Relaxed structures: P63/mmc WSe2(0001) on P63mc MgTe(10-10)

7 cells of WSe2(0001) on 2 of MgTe(10-10), with [1-540] along [1-21-3]; the film is strained by +4.3% and −1.6% in the plane and −0.2% along its normal. The learned potential PET-MAD placed the film on the substrate, for up to three pairs of terminations. DFT then relaxed up to 6 Å on each side of the interface, with the rest of the substrate held and the rest of the film rigid, and the same atoms of each slab alone.

The interface (20 Mg, 56 Se, 20 Te and 28 W atoms), relaxed in r2SCAN+rVV10:
124
Lattice="4.5544 7.4361 0 -4.5544 7.4361 0 0 0 57.6" pbc="T T F"
Te -0.002 4.424 7.139
Te -0.002 11.861 7.139
Mg 0.001 6.939 7.998
Mg 0.001 14.375 7.998
Mg -2.278 3.749 8.562
Mg 2.276 3.749 8.562
Te -2.275 8.317 8.696
Te 2.28 8.317 8.696
Te -2.277 4.636 11.266
Te 2.277 4.636 11.266
Mg -2.279 7.42 11.357
Mg 2.276 7.42 11.357
Te 0 0.947 12.611
Mg 0 3.738 12.611
Te 0 8.383 12.611
Mg 0 11.174 12.611
Mg 0 0.02 15.24
Te 0 4.665 15.24
Mg 0 7.456 15.24
Te 0 12.101 15.24
Mg -2.277 3.738 16.555
Mg 2.277 3.738 16.555
Te -2.277 8.383 16.555
Te 2.277 8.383 16.555
Te -2.277 4.665 19.185
Te 2.277 4.665 19.185
Mg -2.277 7.456 19.185
Mg 2.277 7.456 19.185
Te 0.003 0.988 20.405
Te 0 8.399 20.44
Mg -0.015 3.774 20.52
Mg 0.011 11.184 20.508
Mg 0.042 0.087 23.02
Mg 0.004 7.554 23.089
Te -0.095 4.714 23.192
Te 0.034 12.125 23.181
Mg -2.314 10.94 23.926
Mg 2.243 10.872 24.274
Te 2.333 8.201 24.373
Te -2.288 8.316 24.383
Se -0.173 1.47 27.536
Se 0.48 4.653 27.539
Se 1.782 11.031 27.526
Se -0.832 13.158 27.533
Se -2.124 6.767 27.559
Se 1.09 7.836 27.562
Se -1.475 9.977 27.555
W 1.14 2.873 29.197
W -1.455 4.994 29.201
W 1.788 6.062 29.194
W -4.065 7.123 29.186
W -0.825 8.185 29.209
W 2.438 9.237 29.181
W -0.162 11.38 29.195
Se -0.184 1.465 30.837
Se 0.477 4.655 30.845
Se 1.12 7.843 30.847
Se -1.48 9.977 30.849
Se 1.776 11.021 30.83
Se -0.829 13.16 30.839
Se -2.138 6.774 30.852
Se -0.92 3.294 34.153
Se 2.333 4.356 34.153
Se -0.27 6.481 34.153
Se 2.984 7.543 34.153
Se -2.872 8.606 34.153
Se 0.381 9.668 34.153
Se 1.032 12.855 34.153
W 1.017 2.952 35.805
W -1.586 5.076 35.805
W 1.667 6.139 35.805
W -4.188 7.201 35.805
W -0.935 8.263 35.805
W 2.318 9.325 35.805
W -0.284 11.45 35.805
Se -0.921 3.295 37.457
Se 2.332 4.357 37.457
Se -0.271 6.482 37.457
Se 2.982 7.544 37.457
Se -2.873 8.606 37.457
Se 0.38 9.669 37.457
Se 1.03 12.856 37.457
Se 1.01 2.943 40.683
Se -1.592 5.068 40.683
Se 1.661 6.13 40.683
Se -4.195 7.192 40.683
Se -0.941 8.255 40.683
Se 2.312 9.317 40.683
Se -0.291 11.442 40.683
W -0.926 3.286 42.334
W 2.327 4.348 42.334
W -0.276 6.473 42.334
W 2.978 7.535 42.334
W -2.878 8.597 42.334
W 0.375 9.66 42.334
W 1.026 12.847 42.334
Se 1.012 2.943 43.984
Se -1.591 5.067 43.984
Se 1.662 6.13 43.984
Se -4.193 7.192 43.984
Se -0.94 8.254 43.984
Se 2.313 9.317 43.984
Se -0.29 11.441 43.984
Se -0.879 3.284 47.316
Se 2.374 4.346 47.316
Se -0.228 6.471 47.316
Se 3.025 7.533 47.316
Se -2.83 8.595 47.316
Se 0.423 9.658 47.316
Se 1.073 12.845 47.316
W 1.057 2.943 48.962
W -1.545 5.067 48.962
W 1.708 6.13 48.962
W -4.148 7.192 48.962
W -0.895 8.254 48.962
W 2.358 9.316 48.962
W -0.244 11.441 48.962
Se -0.879 3.286 50.611
Se 2.374 4.348 50.611
Se -0.228 6.473 50.611
Se 3.025 7.535 50.611
Se -2.831 8.597 50.611
Se 0.422 9.66 50.611
Se 1.073 12.847 50.611

The strained slab of P63/mmc WSe2(0001) alone (56 Se and 28 W atoms), relaxed in r2SCAN+rVV10:
84
Lattice="4.5544 7.4361 0 -4.5544 7.4361 0 0 0 36" pbc="T T F"
Se -0.162 1.47 6.483
Se 0.489 4.657 6.483
Se -2.114 6.782 6.483
Se 1.139 7.844 6.483
Se -1.463 9.969 6.483
Se 1.79 11.031 6.483
Se -0.812 13.156 6.483
W 1.156 2.875 8.132
W -1.446 5 8.132
W 1.807 6.062 8.132
W -4.049 7.124 8.132
W -0.796 8.187 8.132
W 2.457 9.249 8.132
W -0.145 11.374 8.132
Se -0.162 1.47 9.779
Se 0.489 4.657 9.779
Se -2.113 6.782 9.779
Se 1.14 7.844 9.779
Se -1.463 9.969 9.779
Se 1.79 11.031 9.779
Se -0.812 13.156 9.779
Se -0.849 3.249 13.022
Se 2.404 4.312 13.022
Se -0.198 6.436 13.022
Se 3.055 7.498 13.022
Se -2.8 8.561 13.022
Se 0.453 9.623 13.022
Se 1.103 12.81 13.022
W 1.088 2.907 14.673
W -1.514 5.031 14.673
W 1.739 6.094 14.673
W -4.117 7.156 14.673
W -0.863 8.218 14.673
W 2.39 9.281 14.673
W -0.213 11.405 14.673
Se -0.85 3.25 16.325
Se 2.403 4.312 16.325
Se -0.199 6.437 16.325
Se 3.054 7.499 16.325
Se -2.802 8.562 16.325
Se 0.451 9.624 16.325
Se 1.102 12.811 16.325
Se 1.082 2.898 19.552
Se -1.521 5.023 19.552
Se 1.732 6.085 19.552
Se -4.123 7.148 19.552
Se -0.87 8.21 19.552
Se 2.383 9.272 19.552
Se -0.219 11.397 19.552
W -0.855 3.241 21.202
W 2.398 4.303 21.202
W -0.204 6.428 21.202
W 3.049 7.49 21.202
W -2.807 8.553 21.202
W 0.447 9.615 21.202
W 1.097 12.802 21.202
Se 1.083 2.898 22.853
Se -1.519 5.022 22.853
Se 1.734 6.085 22.853
Se -4.122 7.147 22.853
Se -0.869 8.209 22.853
Se 2.384 9.272 22.853
Se -0.218 11.396 22.853
Se -0.807 3.239 26.185
Se 2.446 4.301 26.185
Se -0.156 6.426 26.185
Se 3.097 7.488 26.185
Se -2.759 8.55 26.185
Se 0.494 9.613 26.185
Se 1.145 12.8 26.185
W 1.129 2.898 27.831
W -1.474 5.022 27.831
W 1.779 6.085 27.831
W -4.077 7.147 27.831
W -0.823 8.209 27.831
W 2.43 9.272 27.831
W -0.173 11.396 27.831
Se -0.808 3.241 29.48
Se 2.445 4.303 29.48
Se -0.157 6.428 29.48
Se 3.096 7.49 29.48
Se -2.76 8.552 29.48
Se 0.494 9.615 29.48
Se 1.144 12.802 29.48
